Relaxed structures: In0.1875Al0.8125As0.6875P0.3125/Al0.5625Ga0.4375As on GaP0.875Sb0.125(001)

Each layer is strained to the substrate's lattice, and an alloy is one quasirandom cell.

Bulk In0.1875Al0.8125As0.6875P0.3125, strained in its (001) plane (13 Al, 11 As, 3 In and 5 P atoms), relaxed in r2SCAN+rVV10:
32
Lattice="7.805 0 0 0 7.805 0 0 0 11.6556" pbc="T T T"
In 7.752 0.015 0.745
Al 3.921 3.914 0.677
Al 7.785 3.883 0.714
Al 3.962 7.789 0.709
As 1.969 3.896 2.126
As 2.059 0.002 2.236
As 5.833 3.911 2.155
P 5.743 7.8 2.253
Al 5.812 1.938 3.593
Al 1.986 1.986 3.639
Al 1.984 5.815 3.631
Al 5.819 5.87 3.588
As 7.785 2.051 5.008
As 7.78 5.751 4.99
As 3.918 1.963 5.121
As 3.929 5.841 5.106
Al 3.929 7.801 6.549
Al 3.966 3.907 6.576
Al 7.731 3.914 6.575
In 7.782 7.793 6.551
As 1.958 3.991 7.928
P 5.834 3.895 8.03
As 2.055 7.719 8.047
As 5.753 0.017 8.141
Al 5.823 2.026 9.515
Al 2.029 5.821 9.515
Al 5.787 5.788 9.47
In 1.982 1.985 9.552
As 7.799 5.758 10.837
P 7.695 2.048 10.93
P 3.923 5.842 10.949
P 4.017 1.956 11.035

A superlattice of the two layers (33 Al, 42 As, 11 Ga, 4 In and 6 P atoms), relaxed in r2SCAN:
96
Lattice="7.805 0 0 0 7.805 0 0 0 34.8509" pbc="T T T"
Al 0 3.901 0.704
Al 3.901 3.898 0.674
Al 3.937 0.003 0.766
In 7.778 0.005 0.76
As 1.968 3.903 2.146
As 5.836 3.898 2.131
As 2.05 0.002 2.294
P 5.756 0.01 2.257
Al 5.82 1.946 3.603
Al 5.817 5.866 3.573
Al 1.978 1.998 3.666
Al 1.985 5.81 3.665
As 7.78 2.057 5.032
As 7.767 5.748 4.998
As 3.922 1.969 5.129
As 3.942 5.84 5.115
Al 3.969 3.908 6.586
Al 7.726 3.919 6.59
Al 3.933 7.803 6.555
In 7.78 7.79 6.563
As 1.959 3.995 7.934
P 5.832 3.896 8.04
As 2.06 7.718 8.056
As 5.749 0.019 8.154
Al 5.82 2.031 9.525
Al 2.033 5.82 9.523
Al 5.783 5.786 9.476
In 1.984 1.989 9.56
As 7.797 5.755 10.835
P 7.692 2.051 10.934
P 3.926 5.832 10.96
P 4.02 1.967 11.05
In 7.742 0.012 12.393
Al 3.926 3.916 12.368
Al 7.782 3.884 12.371
Al 3.971 7.787 12.357
As 1.951 3.897 13.794
As 5.852 3.917 13.844
As 2.061 0.001 13.858
P 5.741 7.792 13.91
Al 5.825 1.924 15.254
Al 1.972 1.964 15.276
Al 1.963 5.836 15.27
Al 5.834 5.881 15.277
As 7.796 1.939 16.689
As 3.905 1.956 16.742
As 3.898 5.847 16.739
As 7.803 5.864 16.701
Al 7.801 3.899 18.136
Al 0.004 0.001 18.163
Ga 3.911 3.903 18.191
Al 3.895 7.802 18.179
As 1.946 0.003 19.62
As 1.936 3.893 19.603
As 5.871 3.9 19.615
As 5.856 7.803 19.611
Al 1.95 1.955 21.061
Ga 5.856 1.951 21.062
Ga 1.946 5.842 21.054
Ga 5.856 5.849 21.058
As 0.003 1.948 22.508
As 3.901 1.948 22.504
As 0 5.857 22.506
As 3.901 5.856 22.499
Ga 3.905 3.905 23.945
Ga 7.802 3.905 23.947
Al 7.804 0 23.954
Al 3.905 7.803 23.952
As 1.951 0 25.395
As 5.855 0.001 25.399
As 1.951 3.901 25.395
As 5.854 3.896 25.399
Al 1.949 1.95 26.843
Ga 5.856 5.848 26.843
Al 1.947 5.854 26.837
Al 5.857 1.948 26.851
As 3.901 1.942 28.287
As 0.002 1.952 28.301
As 0.004 5.852 28.297
As 3.898 5.864 28.283
Al 0.005 3.904 29.749
Ga 3.901 3.907 29.717
Al -0.001 7.803 29.747
Al 3.906 7.804 29.746
As 1.954 0 31.19
As 5.853 0 31.195
As 1.97 3.899 31.184
As 5.838 3.904 31.172
Al 1.975 1.949 32.634
Ga 5.832 1.962 32.63
Ga 5.832 5.844 32.63
Ga 1.974 5.851 32.636
As 0.003 2.035 34.028
As 7.802 5.775 34.034
As 3.902 1.925 34.115
As 3.908 5.876 34.12
